Relaxed surfaces of YCuAs2 (P4/nmm)

Miller indices refer to the conventional cell with roughly a = 3.9 Å, c = 9.9 Å. A slab's termination, or an adsorbate's site, needn't be the most stable one. Unless it was free, the lattice is the bulk crystal's, which may come from another functional.

A (102) slab (12 As, 6 Cu and 6 Y atoms), relaxed in RPBE:
24
Lattice="3.9415 0 0 0 12.7447 0 0 0 23.0427" pbc="T T F"
As 0.985 4.301 7.604
Y 0.985 1.42 8.046
Cu 0.985 10.822 7.957
As 0.985 8.433 8.106
As 2.956 12.156 8.399
As 2.956 3.502 9.07
Y 2.956 6.468 9.153
Cu 2.956 9.572 9.183
Cu 0.985 8.474 10.689
Y 0.985 11.69 10.808
As 0.985 2.035 10.887
As 0.985 5.987 11.283
As 2.956 9.75 11.76
As 2.956 0.958 12.155
Y 2.956 4.047 12.235
Cu 2.956 7.264 12.354
Cu 0.985 6.166 13.86
Y 0.985 9.269 13.89
As 0.985 12.236 13.973
As 0.985 3.582 14.643
As 2.956 7.305 14.937
Y 2.956 1.573 14.997
Cu 2.956 4.916 15.086
As 2.956 11.437 15.439

A (102) slab with H added as an adsorbate (24 As, 12 Cu, 1 H and 12 Y atoms), relaxed in RPBE with the first 26 atoms held:
49
Lattice="7.883 0 0 0 12.7447 0 0 0 23.0427" pbc="T T F"
As 0.985 4.301 6.354
As 4.927 4.301 6.354
Cu 0.985 10.822 6.707
Cu 4.927 10.822 6.707
Y 0.985 1.42 6.796
Y 4.927 1.42 6.796
As 0.985 8.433 6.856
As 4.927 8.433 6.856
As 2.956 12.156 7.149
As 6.898 12.156 7.149
As 2.956 3.502 7.82
As 6.898 3.502 7.82
Y 2.956 6.468 7.903
Y 6.898 6.468 7.903
Cu 2.956 9.572 7.933
Cu 6.898 9.572 7.933
Cu 0.985 8.474 9.439
Cu 4.927 8.474 9.439
As 0.985 2.035 9.637
As 4.927 2.035 9.637
Y 0.985 11.69 9.558
Y 4.927 11.69 9.558
As 0.985 5.987 10.033
As 4.927 5.987 10.033
As 2.956 9.75 10.51
As 6.898 9.75 10.51
As 2.95 0.989 10.948
As 6.904 0.989 10.948
Y 2.966 4.05 11.001
Y 6.887 4.05 11.001
Cu 2.962 7.258 11.1
Cu 6.892 7.258 11.1
Cu 0.985 6.166 12.614
Cu 4.927 6.151 12.629
Y 0.985 9.24 12.619
Y 4.927 9.277 12.633
As 0.985 12.196 12.67
As 4.927 12.252 12.744
As 0.985 3.67 13.204
As 4.927 3.524 13.435
As 2.961 7.295 13.683
As 6.892 7.295 13.683
Y 2.776 1.585 13.924
Y 7.078 1.585 13.924
Cu 2.989 4.905 13.85
Cu 6.865 4.905 13.85
As 2.951 11.39 14.149
As 6.903 11.39 14.149
H 0.985 1.369 15.16

A (102) slab with H added as an adsorbate (24 As, 12 Cu, 1 H and 12 Y atoms), relaxed in RPBE with the first 26 atoms held:
49
Lattice="7.883 0 0 0 12.7447 0 0 0 23.0427" pbc="T T F"
As 0.985 4.301 6.354
As 4.927 4.301 6.354
Cu 0.985 10.822 6.707
Cu 4.927 10.822 6.707
Y 0.985 1.42 6.796
Y 4.927 1.42 6.796
As 0.985 8.433 6.856
As 4.927 8.433 6.856
As 2.956 12.156 7.149
As 6.898 12.156 7.149
As 2.956 3.502 7.82
As 6.898 3.502 7.82
Y 2.956 6.468 7.903
Y 6.898 6.468 7.903
Cu 2.956 9.572 7.933
Cu 6.898 9.572 7.933
Cu 0.985 8.474 9.439
Cu 4.927 8.474 9.439
As 0.985 2.035 9.637
As 4.927 2.035 9.637
Y 0.985 11.69 9.558
Y 4.927 11.69 9.558
As 0.985 5.987 10.033
As 4.927 5.987 10.033
As 2.956 9.75 10.51
As 6.898 9.75 10.51
As 2.923 0.974 10.887
As 6.798 0.884 10.969
Y 2.948 4.035 10.984
Y 6.899 4.03 10.974
Cu 2.958 7.258 11.101
Cu 6.887 7.257 11.101
Cu 0.979 6.137 12.613
Cu 4.922 6.151 12.608
Y 0.979 9.238 12.642
Y 4.926 9.274 12.642
As 4.976 12.332 12.605
As 0.92 12.179 12.794
As 0.989 3.543 13.391
As 4.906 3.553 13.399
As 2.959 7.274 13.682
As 6.889 7.277 13.685
Y 2.953 1.497 13.752
Y 6.875 1.583 13.765
Cu 2.948 4.887 13.839
Cu 6.889 4.883 13.825
As 6.74 11.439 14.152
As 2.588 11.279 14.509
H 1.446 10.975 15.53

A (102) slab with N added as an adsorbate (24 As, 12 Cu, 1 N and 12 Y atoms), relaxed in RPBE with the first 26 atoms held:
49
Lattice="7.883 0 0 0 12.7447 0 0 0 23.0427" pbc="T T F"
As 0.985 4.301 6.354
As 4.927 4.301 6.354
Cu 0.985 10.822 6.707
Cu 4.927 10.822 6.707
Y 0.985 1.42 6.796
Y 4.927 1.42 6.796
As 0.985 8.433 6.856
As 4.927 8.433 6.856
As 2.956 12.156 7.149
As 6.898 12.156 7.149
As 2.956 3.502 7.82
As 6.898 3.502 7.82
Y 2.956 6.468 7.903
Y 6.898 6.468 7.903
Cu 2.956 9.572 7.933
Cu 6.898 9.572 7.933
Cu 0.985 8.474 9.439
Cu 4.927 8.474 9.439
As 0.985 2.035 9.637
As 4.927 2.035 9.637
Y 0.985 11.69 9.558
Y 4.927 11.69 9.558
As 0.985 5.987 10.033
As 4.927 5.987 10.033
As 2.956 9.75 10.51
As 6.898 9.75 10.51
As 2.955 0.999 10.937
As 6.899 0.999 10.937
Y 2.984 4.037 10.99
Y 6.869 4.037 10.99
Cu 2.947 7.268 11.108
Cu 6.907 7.268 11.108
Cu 4.927 6.245 12.586
Y 0.985 9.304 12.635
Y 4.927 9.321 12.627
Cu 0.985 6.297 12.703
As 0.985 12.231 12.665
As 4.927 12.253 12.751
As 0.985 3.766 13.202
As 4.927 3.613 13.386
As 2.98 7.4 13.715
As 6.874 7.4 13.715
Cu 3.006 5.024 13.783
Cu 6.848 5.024 13.783
Y 2.837 1.637 13.891
Y 7.016 1.637 13.891
As 2.927 11.434 14.17
As 6.927 11.434 14.17
N 0.985 2.466 14.656
